Relaxed point defects in La4SrAl6O16 (Pm)

Each is one defect in a periodic cell, named by the atoms that it adds and removes. Nearby atoms may have rearranged, and its site needn't be the most stable one. Unless it was free, the lattice is the bulk crystal's, which may come from another functional.

One O vacancy (Al24La16O63Sr4), relaxed in r2SCAN:
107
Lattice="0 -10.8142 0 5.2629 16.2214 9.3372 -13.0291 0 -0.3732" pbc="T T T"
O -12.979 -9.474 -0.309
O -12.979 -1.34 -0.309
O -6.469 -9.471 -0.114
O -6.465 -6.747 -0.114
O -6.465 -4.067 -0.114
O -6.469 -1.343 -0.114
O 0.031 -6.748 0.061
O 0.031 -4.066 0.061
La -10.772 -5.407 0.374
La -10.772 0 0.367
O -10.86 -8.108 0.462
O -10.86 -2.706 0.462
Al -7.632 -5.407 0.611
La -4.232 -5.407 0.566
Al -7.634 0 0.596
La -4.249 0 0.554
O -4.342 -8.109 0.651
O -4.342 -2.706 0.651
Al -1.127 -5.407 0.785
Al -1.122 0 0.775
O -8.723 -6.783 1.283
O -8.723 -4.031 1.283
O -8.727 -1.372 1.276
O -8.727 1.372 1.276
O -2.209 -6.78 1.471
O -2.209 -4.034 1.471
O -2.208 -1.374 1.465
O -2.208 1.374 1.465
La -6.532 -2.706 2.001
La -6.532 2.706 2.001
Al -9.83 -2.703 2.086
Al -9.83 2.703 2.086
La -0.027 -2.706 2.177
La -0.027 2.706 2.177
Al -3.316 -2.699 2.274
O -6.697 0 2.339
Al -3.316 2.699 2.274
O -6.71 -5.407 2.356
O -0.18 -5.407 2.516
O -0.18 0 2.507
O -10.965 -4.045 2.752
O -10.963 -1.363 2.756
O -10.963 1.363 2.756
O -10.965 4.045 2.752
O -4.447 -4.043 2.944
O -4.448 -1.361 2.94
O -4.448 1.361 2.94
O -4.447 4.043 2.944
Sr -8.9 0 3.509
Al -5.387 0 3.533
Sr -8.915 5.407 3.523
Al -5.388 5.407 3.535
O -8.522 -2.684 3.619
O -8.522 2.684 3.619
Sr -2.386 0 3.7
Al 1.121 0 3.697
Sr -2.394 5.407 3.704
Al 1.124 5.407 3.719
O -1.996 -2.697 3.802
O -1.996 2.697 3.802
O -5.838 0 5.193
O -5.83 5.407 5.197
Al -8.959 2.697 5.317
Al -8.959 8.117 5.317
O 0.65 0 5.353
O 0.673 5.407 5.378
Al -2.431 2.7 5.5
Al -2.431 8.114 5.5
O -3.234 1.237 5.942
O -3.222 4.169 5.939
O -3.222 6.645 5.939
O -3.234 9.578 5.942
O 3.281 4.17 6.115
O 3.281 6.644 6.115
O 3.272 1.231 6.164
O 3.272 9.584 6.164
O -7.745 2.703 6.648
Al -4.483 5.407 6.592
O -7.745 8.111 6.648
Al -4.498 10.814 6.589
Al 1.958 10.814 6.699
O -1.227 2.689 6.845
La -7.657 5.407 6.839
Al 2.03 5.407 6.785
O -1.227 8.125 6.845
La -7.655 10.814 6.854
La -1.13 5.407 7.033
La -1.167 10.814 7.055
O -5.497 4.097 7.56
O -5.497 6.717 7.56
O -5.502 9.506 7.565
O -5.502 12.123 7.565
O 1.009 4.097 7.746
O 1.009 6.717 7.746
O 1.038 9.519 7.749
O 1.038 12.109 7.749
Al -6.587 8.106 8.137
Al -6.587 13.522 8.137
O -3.347 5.407 8.328
La -3.492 8.107 8.336
Al -0.067 8.114 8.334
O -3.347 10.814 8.338
La -3.492 13.521 8.336
Al -0.067 13.514 8.334
O 3.167 5.407 8.509
La 3.032 8.133 8.526
La 3.032 13.495 8.526
